Relaxed structures from a DFT study of C on O's site in a stack of orthorhombic Hf0.5Zr0.5O2 between TiN(111) electrodes with 5.6 more O per nm²

They can include metastable forms and reference structures, such as a clean host or a free molecule. Learned potentials proposed many of the starting structures, and made any amorphous part.

A periodic cell (CHf36N60O161Ti80Zr36, net moment 0.9 μB), relaxed in r2SCAN:
374
Lattice="15.1531 0 0 0 10.5307 0 -0.4786 1.3889 25.1728" pbc="T T T"
Ti 1.718 2.49 0.032
Ti 7.7 2.516 0.015
Ti 10.658 2.505 -0.002
Ti 4.676 2.563 0.017
Ti 9.183 5.079 0.031
Ti 12.292 5.229 0.025
Ti 1.696 7.772 0.043
Ti 4.657 7.836 0.012
Ti 7.735 7.795 0.005
Ti 10.739 7.81 0.022
Ti 9.193 10.338 0.037
Ti 3.176 10.361 0.048
Ti 3.212 5.115 0.07
N 12.255 3.447 1.008
N 1.67 0.764 1.133
N 4.689 0.782 1.119
N 7.701 0.771 1.128
N 10.722 0.763 1.102
N 13.779 0.831 1.058
N 0.186 3.431 1.08
N 6.196 3.428 1.116
N 1.655 6.023 1.119
N 7.704 6.038 1.122
N 10.749 6.007 1.072
N 4.694 6.065 1.14
N 13.784 6.077 1.118
N 0.135 8.696 1.073
N 6.203 8.689 1.107
N 12.277 8.713 1.082
N 3.192 3.393 1.168
N 9.194 3.367 1.165
N 9.225 8.633 1.155
N 3.178 8.656 1.17
Ti 13.794 4.307 2.248
Ti 9.229 1.644 2.301
Ti 0.126 1.657 2.283
Ti 3.166 1.656 2.306
Ti 6.198 1.668 2.305
Ti 12.283 1.685 2.257
Ti 1.667 4.288 2.298
Ti 4.704 4.283 2.332
Ti 7.695 4.273 2.325
Ti 10.729 4.269 2.278
Ti 0.121 6.93 2.295
Ti 3.193 6.935 2.322
Ti 6.2 6.931 2.302
Ti 9.233 6.918 2.298
Ti 12.28 6.945 2.292
Ti 4.69 9.544 2.32
Ti 7.71 9.542 2.321
Ti 1.67 9.56 2.297
Ti 10.736 9.553 2.285
Ti 13.779 9.591 2.265
N 1.652 2.54 3.538
N 10.75 2.536 3.53
N 13.781 2.552 3.511
N 0.138 5.178 3.526
N 9.224 5.152 3.549
N 12.267 5.177 3.512
N 1.646 7.805 3.538
N 10.756 7.799 3.535
N 13.78 7.819 3.522
N 0.136 10.446 3.528
N 12.268 10.455 3.511
N 4.692 2.525 3.566
N 7.713 2.518 3.57
N 3.175 5.171 3.556
N 6.199 5.154 3.567
N 4.694 7.796 3.571
N 7.715 7.783 3.565
N 3.177 10.436 3.555
N 6.199 10.418 3.561
N 9.222 10.42 3.551
Ti 1.645 0.797 4.786
Ti 4.697 0.771 4.807
Ti 7.698 0.754 4.81
Ti 10.744 0.787 4.78
Ti 13.78 0.783 4.774
Ti 0.132 3.428 4.767
Ti 3.17 3.413 4.802
Ti 6.211 3.378 4.836
Ti 9.237 3.415 4.799
Ti 12.276 3.431 4.755
Ti 4.698 6.037 4.808
Ti 7.699 6.019 4.813
Ti 10.74 6.042 4.777
Ti 13.784 6.045 4.781
Ti 1.649 6.059 4.786
Ti 6.208 8.642 4.829
Ti 0.129 8.693 4.775
Ti 3.164 8.68 4.801
Ti 9.234 8.675 4.786
Ti 12.281 8.697 4.76
N 1.65 4.31 5.947
N 10.752 4.319 5.935
N 12.269 6.951 5.949
N 10.754 9.592 5.923
N 6.193 1.611 6.027
N 9.243 1.644 5.973
N 0.145 1.661 5.98
N 3.169 1.684 5.954
N 12.265 1.685 5.951
N 7.72 4.24 6.034
N 4.675 4.275 5.991
N 13.774 4.304 5.963
N 0.144 6.932 5.977
N 6.191 6.873 6.027
N 9.243 6.904 5.966
N 3.174 6.952 5.962
N 4.673 9.54 5.987
N 7.722 9.507 6.02
N 1.649 9.582 5.951
N 13.769 9.575 5.964
Ti 10.763 2.596 7.042
Ti 13.777 2.56 7.046
Ti 3.144 5.213 7.047
Ti 12.221 5.19 7.021
Ti 10.76 7.872 7.016
Ti 3.149 10.482 7.046
Ti 12.222 10.454 7.034
Ti 7.731 2.439 7.109
Ti 4.659 2.541 7.092
Ti 1.689 2.572 7.053
Ti 6.189 5.101 7.109
Ti 0.153 5.172 7.061
Ti 9.252 5.165 7.082
Ti 7.732 7.717 7.097
Ti 1.68 7.841 7.053
Ti 4.667 7.813 7.095
Ti 13.782 7.836 7.06
Ti 0.145 10.42 7.072
Ti 6.192 10.362 7.104
Ti 9.253 10.425 7.076
O 10.751 6.139 8.238
O 1.633 0.835 8.335
O 10.733 0.844 8.268
O 3.169 3.491 8.288
O 12.315 3.487 8.303
O 1.64 6.099 8.331
O 12.292 8.746 8.328
O 3.17 8.758 8.281
O 9.3 8.579 8.4
O 4.567 0.641 8.515
O 7.589 0.637 8.497
O 13.963 0.783 8.515
O 6.328 3.238 8.497
O 9.334 3.276 8.492
O -0.017 3.403 8.509
O 4.567 5.909 8.527
O 7.557 5.887 8.509
O 13.993 6.041 8.523
O 6.356 8.52 8.512
O -0.011 8.671 8.498
Hf 0.46 1.755 9.79
Hf 13.473 4.355 9.777
Hf 0.465 7.034 9.776
Hf 8.022 9.487 9.842
Hf 5.838 1.586 9.892
Hf 8.066 4.198 9.879
Hf 5.873 6.833 9.899
Hf 13.388 9.692 9.851
Hf 10.602 1.832 10.047
Hf 3.296 4.593 10.02
Hf 10.668 7.155 9.996
Hf 3.293 9.851 10.018
O 1.837 3.177 10.642
O 12.13 5.725 10.558
O 1.84 8.446 10.641
O 12.082 11.093 10.637
O 9.31 5.704 10.69
O 4.596 3.155 10.79
O 12.014 3.216 10.844
O 4.592 8.413 10.779
O 1.897 0.635 10.876
O 7.202 2.61 10.919
O 6.672 5.211 10.902
O 1.907 5.904 10.872
O 12.049 8.483 10.874
O 6.641 10.486 10.878
O 9.27 11.068 10.893
O 7.185 7.898 10.954
O 9.47 8.547 10.997
O 14.511 3.138 11.14
O 14.587 5.786 11.143
O 14.524 8.419 11.124
O 14.57 11.036 11.128
O 4.413 0.692 11.25
O 9.494 3.264 11.265
O 4.436 5.949 11.258
Zr 13.009 1.831 12.147
Zr 3.058 2.123 12.095
Zr 10.883 4.679 12.057
Zr 13.107 7.131 12.15
Zr 3.069 7.391 12.093
Zr 0.902 4.547 12.179
O 10.792 6.802 12.165
Zr 0.9 9.808 12.167
Zr 5.461 4.367 12.428
Zr 8.47 7.017 12.411
Zr 5.439 9.629 12.429
Zr 8.386 1.771 12.46
Zr 10.573 9.485 12.494
O 1.638 3.059 13.448
O 11.8 3.161 13.401
O 12.407 5.584 13.368
O 2.12 5.847 13.438
O 7.042 5.788 13.432
O 12.082 8.442 13.446
O 12.122 10.937 13.431
O 6.959 11.049 13.409
O 6.872 3.149 13.454
O 1.65 8.342 13.451
O 6.791 8.393 13.473
O 2.09 11.108 13.451
O 4.305 2.689 13.693
O 9.615 5.312 13.694
O 4.279 7.943 13.714
O 9.505 10.832 13.693
C 9.427 8.23 13.819
O 14.158 2.405 13.921
O -0.186 5.039 13.947
O 14.262 7.678 13.892
O 14.884 10.371 13.862
O 9.249 2.718 14.064
O 4.692 5.257 14.104
O 4.661 10.53 14.114
Hf 10.916 6.896 14.537
Hf 0.706 1.571 14.715
Hf 10.889 1.64 14.672
Hf 5.798 1.658 14.745
Hf 3.014 4.247 14.669
Hf 13.248 4.167 14.668
Hf 8.092 4.313 14.719
Hf 0.734 6.825 14.716
Hf 5.82 6.92 14.728
Hf 3.005 9.51 14.68
Hf 8.042 9.543 14.689
Hf 13.271 9.517 14.724
O 11.851 3 15.933
O 12.227 5.612 15.879
O 11.84 8.26 15.917
O 12.197 10.889 15.945
O 1.739 2.96 15.966
O 6.761 3.066 15.987
O 2.108 5.593 15.99
O 7.126 5.688 15.98
O 1.748 8.225 15.979
O 6.769 8.317 15.997
O 2.071 10.864 15.993
O 7.122 10.997 15.992
O 9.818 6.381 16.308
O 9.83 1.119 16.427
O 4.107 3.72 16.415
O 4.109 8.996 16.431
O -0.309 1.033 16.461
O 4.762 1.146 16.516
O 14.234 3.683 16.469
O 9.13 3.78 16.476
O -0.272 6.323 16.479
O 4.777 6.414 16.512
O 14.252 8.962 16.451
O 9.088 9.075 16.524
Zr 13.192 1.944 17.232
Zr 8.164 1.998 17.238
Zr 10.836 4.627 17.157
Zr 8.211 7.248 17.232
Zr 13.192 7.218 17.174
Zr 10.796 9.857 17.224
Zr 3.098 1.976 17.293
Zr 0.718 4.583 17.269
Zr 5.742 4.624 17.263
Zr 3.114 7.235 17.288
Zr 0.725 9.849 17.308
Zr 5.758 9.887 17.257
O 12.185 5.874 18.428
O 11.815 3.239 18.47
O 7.132 5.921 18.528
O 11.838 8.496 18.471
O 12.181 11.14 18.537
O 7.141 11.174 18.538
O 1.746 3.276 18.584
O 6.795 3.29 18.571
O 2.075 5.901 18.579
O 1.766 8.543 18.595
O 6.776 8.549 18.584
O 2.065 11.179 18.591
O 9.779 5.22 18.876
O 14.24 7.853 18.936
O 14.24 2.543 18.954
O 4.134 2.602 19.036
O 9.176 2.564 18.993
O -0.322 5.202 18.992
O 4.709 5.219 19.001
O 9.195 7.842 18.972
O 4.142 7.861 19.035
O -0.313 10.462 19.04
O 4.719 10.488 18.999
O 9.802 10.454 18.997
Hf 13.146 4.284 19.706
Hf 10.88 6.922 19.722
Hf 0.692 1.682 19.829
Hf 5.807 1.684 19.775
Hf 10.83 1.676 19.765
Hf 3.08 4.314 19.845
Hf 8.199 4.325 19.783
Hf 0.68 6.939 19.776
Hf 5.812 6.945 19.777
Hf 13.154 9.534 19.758
Hf 3.126 9.567 19.845
Hf 8.16 9.559 19.796
O 12.165 5.621 20.94
O 11.823 2.994 21.042
O 11.803 8.268 21.029
O 7.095 5.598 21.077
O 7.104 10.874 21.083
O 12.194 10.944 21.139
O 1.687 2.995 21.178
O 6.749 3.004 21.178
O 2.063 5.637 21.178
O 6.786 8.237 21.201
O 1.674 8.264 21.186
O 2.111 10.887 21.177
O 9.699 6.265 21.297
O 9.207 3.646 21.445
O 14.191 3.644 21.357
O 4.727 6.301 21.422
O -0.356 6.354 21.421
O 14.147 8.975 21.429
O 9.732 11.549 21.415
O 4.744 11.572 21.43
O 9.195 8.903 21.479
O -0.316 11.557 21.53
O 4.109 3.659 21.551
O 4.121 8.896 21.557
Zr 8.186 1.947 22.234
Zr 10.808 9.828 22.222
Zr 3.142 1.939 22.264
Zr 13.253 2.059 22.336
Zr 10.834 4.683 22.29
Zr 3.129 7.13 22.304
Zr 8.206 7.114 22.276
Zr 0.589 9.806 22.265
Zr 0.449 4.702 22.364
Zr 5.687 4.688 22.388
Zr 5.687 9.934 22.398
Zr 13.245 7.256 22.509
O 11.686 6.272 23.316
O 14.036 5.473 23.617
O 11.831 3.184 23.735
O 11.848 8.789 23.708
O -0.297 3.012 23.83
O 9.56 5.29 23.804
O 7.018 5.82 23.754
O -0.268 8.384 23.815
O 7.167 11.002 23.779
O 5.717 3.185 23.901
O 1.427 5.681 23.928
O 4.211 5.701 23.861
O 5.712 8.467 23.922
O 1.213 10.895 23.935
O 4.216 10.948 23.864
O 13.312 11.156 23.885
O 8.65 2.841 23.999
O 2.723 2.959 23.985
O 8.714 8.176 23.982
O 2.707 8.259 23.975
O 10.215 10.885 23.965
Ti 13.383 3.98 25.085
Ti -0.354 6.607 25.106
Ti 13.299 9.195 25.103
Ti -0.304 11.876 25.145
Ti 5.685 6.578 25.17
Ti 5.713 11.838 25.16
Ti 11.769 11.86 25.153

A periodic cell (CHf36N60O161Ti80Zr36), relaxed in r2SCAN:
374
Lattice="15.1531 0 0 0 10.5307 0 -0.4786 1.3889 25.1728" pbc="T T T"
Ti 1.708 2.489 0.034
Ti 7.692 2.522 0.013
Ti 4.668 2.563 0.015
Ti 9.168 5.078 0.028
Ti 12.28 5.231 0.022
Ti 1.685 7.77 0.043
Ti 4.651 7.836 0.009
Ti 7.726 7.797 0.003
Ti 10.734 7.814 0.02
Ti 9.184 10.342 0.035
Ti 3.169 10.365 0.047
Ti 3.205 5.118 0.069
N 12.246 3.451 1.008
N 1.663 0.765 1.135
N 4.68 0.785 1.12
N 7.693 0.774 1.128
N 10.714 0.766 1.101
N 13.772 0.835 1.059
N 0.178 3.432 1.082
N 6.188 3.431 1.115
N 1.65 6.025 1.121
N 7.695 6.042 1.122
N 10.739 6.01 1.07
N 4.684 6.068 1.139
N 13.776 6.079 1.11
N 0.128 8.699 1.075
N 6.196 8.693 1.106
N 12.268 8.716 1.084
N 3.185 3.394 1.167
N 9.188 3.37 1.164
N 9.218 8.637 1.154
N 3.169 8.657 1.167
Ti 13.785 4.311 2.248
Ti 9.22 1.648 2.3
Ti 0.119 1.658 2.285
Ti 3.159 1.657 2.308
Ti 6.189 1.667 2.306
Ti 12.275 1.689 2.257
Ti 1.659 4.292 2.297
Ti 4.695 4.288 2.33
Ti 7.689 4.276 2.325
Ti 10.721 4.274 2.278
Ti 0.112 6.929 2.292
Ti 3.185 6.937 2.324
Ti 6.19 6.93 2.3
Ti 9.223 6.921 2.295
Ti 12.273 6.949 2.29
Ti 4.681 9.549 2.317
Ti 7.703 9.545 2.322
Ti 1.661 9.563 2.297
Ti 10.728 9.557 2.285
Ti 13.77 9.593 2.267
N 1.644 2.541 3.539
N 10.742 2.541 3.529
N 13.773 2.556 3.51
N 0.129 5.179 3.527
N 9.217 5.156 3.548
N 12.259 5.181 3.511
N 1.638 7.807 3.537
N 10.747 7.804 3.532
N 13.773 7.822 3.521
N 0.128 10.448 3.53
N 12.259 10.459 3.511
N 4.683 2.526 3.565
N 7.704 2.522 3.567
N 3.166 5.172 3.557
N 6.19 5.156 3.567
N 4.685 7.798 3.57
N 7.706 7.787 3.561
N 3.168 10.436 3.556
N 6.191 10.42 3.562
N 9.215 10.425 3.551
Ti 1.636 0.798 4.789
Ti 4.688 0.773 4.812
Ti 7.692 0.761 4.807
Ti 10.737 0.796 4.781
Ti 13.768 0.793 4.771
Ti 0.127 3.428 4.767
Ti 3.161 3.413 4.802
Ti 6.198 3.378 4.831
Ti 9.227 3.413 4.801
Ti 12.267 3.431 4.759
Ti 4.687 6.038 4.81
Ti 7.692 6.026 4.806
Ti 10.733 6.049 4.774
Ti 1.639 6.06 4.789
Ti 13.774 6.054 4.779
Ti 6.196 8.642 4.824
Ti 0.126 8.691 4.774
Ti 3.155 8.679 4.8
Ti 9.224 8.674 4.788
Ti 12.273 8.699 4.761
N 12.253 1.695 5.947
N 10.745 4.323 5.944
N 12.258 6.958 5.944
N 10.746 9.6 5.93
N 6.183 1.61 6.025
N 0.138 1.666 5.977
N 3.162 1.684 5.957
N 9.236 1.652 5.972
N 7.709 4.24 6.026
N 1.639 4.311 5.953
N 4.667 4.274 5.993
N 13.769 4.301 5.963
N 0.137 6.937 5.975
N 6.18 6.873 6.019
N 9.236 6.911 5.961
N 3.165 6.952 5.965
N 4.664 9.54 5.989
N 7.714 9.509 6.017
N 1.638 9.583 5.957
N 13.761 9.576 5.963
Ti 12.225 5.202 7.023
Ti 10.749 7.874 7.016
Ti 12.217 10.474 7.039
Ti 7.719 2.438 7.107
Ti 4.654 2.541 7.097
Ti 13.765 2.548 7.05
Ti 1.683 2.571 7.056
Ti 10.751 2.593 7.057
Ti 6.187 5.103 7.108
Ti 0.138 5.184 7.062
Ti 3.136 5.212 7.051
Ti 9.233 5.175 7.078
Ti 7.718 7.71 7.094
Ti 1.676 7.838 7.054
Ti 4.666 7.814 7.097
Ti 13.767 7.829 7.06
Ti 0.129 10.437 7.071
Ti 6.188 10.361 7.107
Ti 9.239 10.441 7.077
Ti 3.139 10.483 7.051
O 10.746 6.137 8.232
O 1.614 0.839 8.329
O 10.73 0.851 8.295
O 3.164 3.493 8.288
O 12.317 3.504 8.284
O 1.627 6.104 8.329
O 3.165 8.76 8.281
O 12.298 8.79 8.274
O 9.28 3.324 8.423
O 9.26 8.599 8.355
O 4.563 0.642 8.513
O 7.594 0.627 8.487
O 13.938 0.776 8.52
O 6.317 3.223 8.49
O -0.02 3.386 8.506
O 4.569 5.907 8.524
O 7.563 5.883 8.49
O 13.971 6.023 8.525
O 6.322 8.496 8.486
O -0.035 8.661 8.519
Hf 0.459 1.747 9.806
Hf 13.473 4.313 9.787
Hf 0.472 7.02 9.794
Hf 13.426 9.626 9.847
Hf 5.847 1.567 9.902
Hf 8.069 4.171 9.885
Hf 5.874 6.829 9.903
Hf 8.056 9.467 9.857
Hf 3.307 4.576 10.034
Hf 10.676 7.075 10.027
Hf 3.308 9.833 10.032
Hf 10.614 1.732 10.149
O 1.845 3.161 10.643
O 12.097 5.595 10.584
O 1.861 8.426 10.637
O 9.29 5.664 10.716
O 12.166 8.282 10.742
O 12.038 10.896 10.716
O 4.604 3.142 10.796
O 12.043 3.095 10.826
O 4.609 8.397 10.793
O 6.596 10.423 10.829
O 1.9 0.619 10.872
O 7.217 2.577 10.928
O 6.65 5.181 10.869
O 1.911 5.886 10.874
O 7.248 7.86 10.914
O 9.2 10.991 10.911
O 9.562 8.543 10.97
O 14.585 5.77 11.13
O 14.561 11.027 11.118
O 14.524 3.124 11.158
O 9.509 3.234 11.21
O 14.578 8.417 11.181
O 4.413 0.688 11.261
O 4.438 5.94 11.267
Zr 3.064 2.115 12.103
Zr 10.886 4.626 12.093
Zr 3.076 7.38 12.103
Zr 12.998 1.78 12.176
Zr 0.907 4.532 12.183
O 10.807 6.741 12.173
Zr 13.123 7.1 12.167
Zr 0.906 9.799 12.173
Zr 5.482 4.355 12.43
Zr 8.513 7.028 12.416
Zr 5.444 9.633 12.439
Zr 8.453 1.776 12.492
Zr 10.584 9.68 12.454
O 12.094 8.498 13.346
O 11.857 3.181 13.415
O 12.418 5.584 13.389
O 2.133 5.842 13.441
O 7.053 5.783 13.415
O 6.792 8.375 13.449
O 6.962 11.04 13.382
O 1.652 3.057 13.456
O 6.897 3.144 13.462
O 1.65 8.335 13.453
O 12.183 10.935 13.509
O 2.104 11.108 13.456
O 4.321 2.69 13.691
O 9.618 5.333 13.708
O 4.279 7.944 13.725
C 9.455 8.27 13.783
O 9.479 10.841 13.819
O 14.176 2.404 13.934
O -0.171 5.044 13.943
O 14.243 7.667 13.942
O -0.25 10.364 13.87
O 9.298 2.778 14.067
O 4.705 5.251 14.103
O 4.67 10.53 14.128
Hf 10.917 6.938 14.5
Hf 0.712 1.568 14.722
Hf 5.82 1.654 14.737
Hf 10.905 1.659 14.659
Hf 3.025 4.247 14.674
Hf 13.268 4.178 14.682
Hf 8.097 4.326 14.724
Hf 0.744 6.823 14.725
Hf 5.83 6.915 14.716
Hf 3.01 9.511 14.687
Hf 8.04 9.525 14.678
Hf 13.27 9.502 14.714
O 11.858 3.02 15.937
O 12.245 5.631 15.887
O 11.85 8.277 15.881
O 1.749 2.963 15.97
O 6.765 3.074 15.988
O 2.116 5.596 15.991
O 7.131 5.701 15.978
O 1.755 8.228 15.981
O 6.767 8.317 15.992
O 2.082 10.864 16
O 12.215 10.901 15.971
O 7.137 11.005 15.983
O 9.831 6.399 16.302
O 4.11 3.726 16.425
O 4.111 9.003 16.444
O -0.292 1.044 16.48
O 4.775 1.154 16.518
O 9.852 1.151 16.458
O 14.244 3.686 16.487
O 9.126 3.8 16.495
O -0.258 6.325 16.494
O 4.781 6.416 16.509
O 14.254 8.966 16.468
O 9.092 9.08 16.525
Zr 10.847 4.642 17.146
Zr 13.191 1.945 17.23
Zr 8.176 2.006 17.237
Zr 13.192 7.223 17.159
Zr 8.223 7.255 17.226
Zr 5.769 9.896 17.249
Zr 10.801 9.879 17.214
Zr 3.107 1.975 17.294
Zr 0.73 4.584 17.275
Zr 5.75 4.629 17.261
Zr 3.124 7.239 17.289
Zr 0.726 9.853 17.309
O 12.197 5.876 18.43
O 11.814 3.241 18.471
O 7.141 5.923 18.526
O 11.838 8.496 18.454
O 12.192 11.14 18.549
O 7.149 11.176 18.535
O 1.751 3.274 18.589
O 6.794 3.294 18.574
O 2.085 5.902 18.582
O 1.768 8.542 18.596
O 6.778 8.553 18.58
O 2.076 11.179 18.597
O 9.791 5.228 18.88
O 14.236 7.85 18.945
O 14.238 2.542 18.971
O 4.136 2.605 19.045
O 9.171 2.568 19.012
O -0.308 5.199 19.007
O 4.717 5.224 19.006
O 9.193 7.846 18.98
O 4.143 7.864 19.044
O 4.729 10.493 19.001
O 9.812 10.459 19.005
O -0.3 10.46 19.055
Hf 13.15 4.287 19.702
Hf 10.886 6.927 19.713
Hf 13.157 9.534 19.75
Hf 0.696 1.686 19.828
Hf 5.814 1.689 19.771
Hf 10.836 1.683 19.761
Hf 3.085 4.319 19.843
Hf 8.205 4.333 19.776
Hf 0.684 6.944 19.771
Hf 5.819 6.95 19.771
Hf 3.128 9.575 19.838
Hf 8.164 9.566 19.788
O 12.178 5.634 20.944
O 11.821 3.007 21.044
O 11.804 8.278 21.023
O 7.106 5.61 21.077
O 7.114 10.886 21.082
O 12.201 10.954 21.143
O 1.686 3.005 21.183
O 6.749 3.016 21.181
O 2.073 5.646 21.184
O 6.787 8.25 21.2
O 1.676 8.274 21.185
O 2.118 10.895 21.182
O 9.711 6.28 21.302
O 14.185 3.656 21.369
O 4.741 6.311 21.428
O -0.345 6.365 21.427
O 14.143 8.984 21.435
O 4.754 11.581 21.436
O 9.744 11.564 21.423
O 9.205 3.664 21.453
O 9.194 8.917 21.483
O -0.309 11.568 21.539
O 4.11 3.67 21.555
O 4.122 8.908 21.559
Zr 8.192 1.96 22.228
Zr 10.812 9.838 22.219
Zr 3.147 1.947 22.261
Zr 13.251 2.062 22.331
Zr 10.84 4.692 22.285
Zr 3.139 7.146 22.295
Zr 8.211 7.128 22.267
Zr 0.59 9.813 22.261
Zr 0.455 4.707 22.359
Zr 5.695 4.692 22.382
Zr 5.694 9.942 22.391
Zr 13.245 7.257 22.493
O 11.689 6.282 23.314
O 14.03 5.477 23.617
O 11.827 3.187 23.738
O 11.842 8.791 23.711
O -0.301 3.016 23.838
O 9.571 5.295 23.812
O 7.02 5.818 23.76
O -0.278 8.385 23.819
O 7.161 11.004 23.783
O 5.708 3.19 23.903
O 1.413 5.674 23.942
O 4.206 5.708 23.866
O 5.705 8.47 23.921
O 1.203 10.892 23.942
O 4.209 10.955 23.868
O 13.305 11.159 23.888
O 8.643 2.847 24.002
O 2.715 2.961 23.986
O 8.705 8.179 23.984
O 2.699 8.259 23.975
O 10.209 10.888 23.968
Ti 13.377 3.984 25.083
Ti -0.354 6.606 25.106
Ti 13.293 9.206 25.103
Ti -0.312 11.88 25.146
Ti 10.172 3.896 25.17
Ti 5.678 6.585 25.166
Ti 5.704 11.845 25.158
Ti 11.762 11.863 25.152
